Relaxed structures: P4/nmm InBi(102) on Fm-3m Pd(111)

1 cell of InBi(102) on 8 of Pd(111), with [010] along [1-21]; the film is strained by +0.0% and −1.9% in the plane and +1.6% along its normal. The learned potential PET-MAD placed the film on the substrate, for up to three pairs of terminations. DFT then relaxed up to 6 Å on each side of the interface, with the rest of the substrate held and the rest of the film rigid, and the same atoms of each slab alone.

The interface (12 Bi, 12 In and 48 Pd atoms), relaxed in r2SCAN+rVV10:
72
Lattice="0 4.7731 0 -11.023 0 0 0 0 40.32" pbc="T T F"
Pd -9.642 0.795 7.209
Pd -6.887 0.795 7.209
Pd -4.131 0.795 7.209
Pd -1.375 0.795 7.209
Pd -11.02 3.182 7.209
Pd -8.265 3.182 7.209
Pd -5.509 3.182 7.209
Pd -2.753 3.182 7.209
Pd -8.266 1.588 9.464
Pd -5.511 1.588 9.464
Pd -2.755 1.588 9.464
Pd 0.001 1.588 9.464
Pd -9.644 3.974 9.464
Pd -6.888 3.974 9.464
Pd -4.133 3.974 9.464
Pd -1.377 3.974 9.464
Pd -8.267 0 11.692
Pd -5.512 0 11.692
Pd -2.756 0 11.692
Pd 0 0 11.692
Pd -9.645 2.387 11.692
Pd -6.889 2.387 11.692
Pd -4.134 2.387 11.692
Pd -1.378 2.387 11.692
Pd -9.637 0.82 13.911
Pd -6.882 0.782 13.948
Pd -4.146 0.797 13.946
Pd -1.393 0.826 13.906
Pd -8.255 3.184 13.933
Pd -2.772 3.197 13.916
Pd -0.001 3.221 13.892
Pd -5.518 3.169 13.954
Pd -0.023 1.653 16.097
Pd -9.637 3.997 16.125
Pd -1.404 4.009 16.116
Pd -8.256 1.575 16.177
Pd -5.508 1.565 16.235
Pd -2.765 1.633 16.174
Pd -6.885 3.943 16.234
Pd -4.152 3.967 16.199
Pd -0.046 0.104 18.271
Pd -2.755 0.081 18.385
Pd -9.642 2.33 18.366
Pd -6.915 2.231 18.538
Pd -4.152 2.363 18.548
Pd -1.391 2.454 18.496
Pd -8.283 4.649 18.489
Pd -5.519 4.683 18.545
Bi -10.756 3.566 20.462
In -8.688 1.293 20.685
Bi -2.853 3.585 20.704
In -6.906 3.7 20.734
Bi -5.015 1.257 20.944
In -2.334 1.264 23.174
In -0.419 3.654 23.451
Bi -9.511 1.262 23.553
Bi -6.961 3.675 24.044
In -3.921 3.664 24.615
In -6.115 1.281 25.896
Bi -3.076 1.282 26.405
Bi -0.289 3.669 26.497
In -8.274 3.667 27.006
In -10.408 1.281 28.162
Bi -4.535 3.656 28.733
Bi -7.407 1.284 28.767
In -1.495 3.671 29.312
In -3.558 1.275 30.411
Bi -0.572 1.287 30.952
Bi -8.704 3.668 31.099
In -5.692 3.676 31.533
In -7.806 1.283 32.624
Bi -4.845 1.293 33.181

The strained slab of P4/nmm InBi(102) alone (12 Bi and 12 In atoms), relaxed in r2SCAN+rVV10:
24
Lattice="0 4.7731 0 -11.023 0 0 0 0 26.88" pbc="T T F"
Bi -9.63 3.678 6.635
In -6.725 3.674 7.333
In -8.75 1.29 8.316
Bi -5.654 1.288 8.696
Bi -2.798 3.679 8.86
In -10.841 3.671 9.446
In -1.906 1.29 10.577
Bi -9.899 1.281 11.142
Bi -7.069 3.674 11.154
In -4.028 3.674 11.653
In -6.19 1.286 12.893
Bi -3.152 1.287 13.402
Bi -0.365 3.674 13.494
In -8.349 3.672 14.003
In -10.483 1.286 15.159
Bi -4.61 3.661 15.73
Bi -7.483 1.289 15.764
In -1.571 3.676 16.309
In -3.634 1.28 17.408
Bi -0.647 1.292 17.95
Bi -8.78 3.673 18.096
In -5.767 3.681 18.53
In -7.882 1.288 19.621
Bi -4.92 1.298 20.178
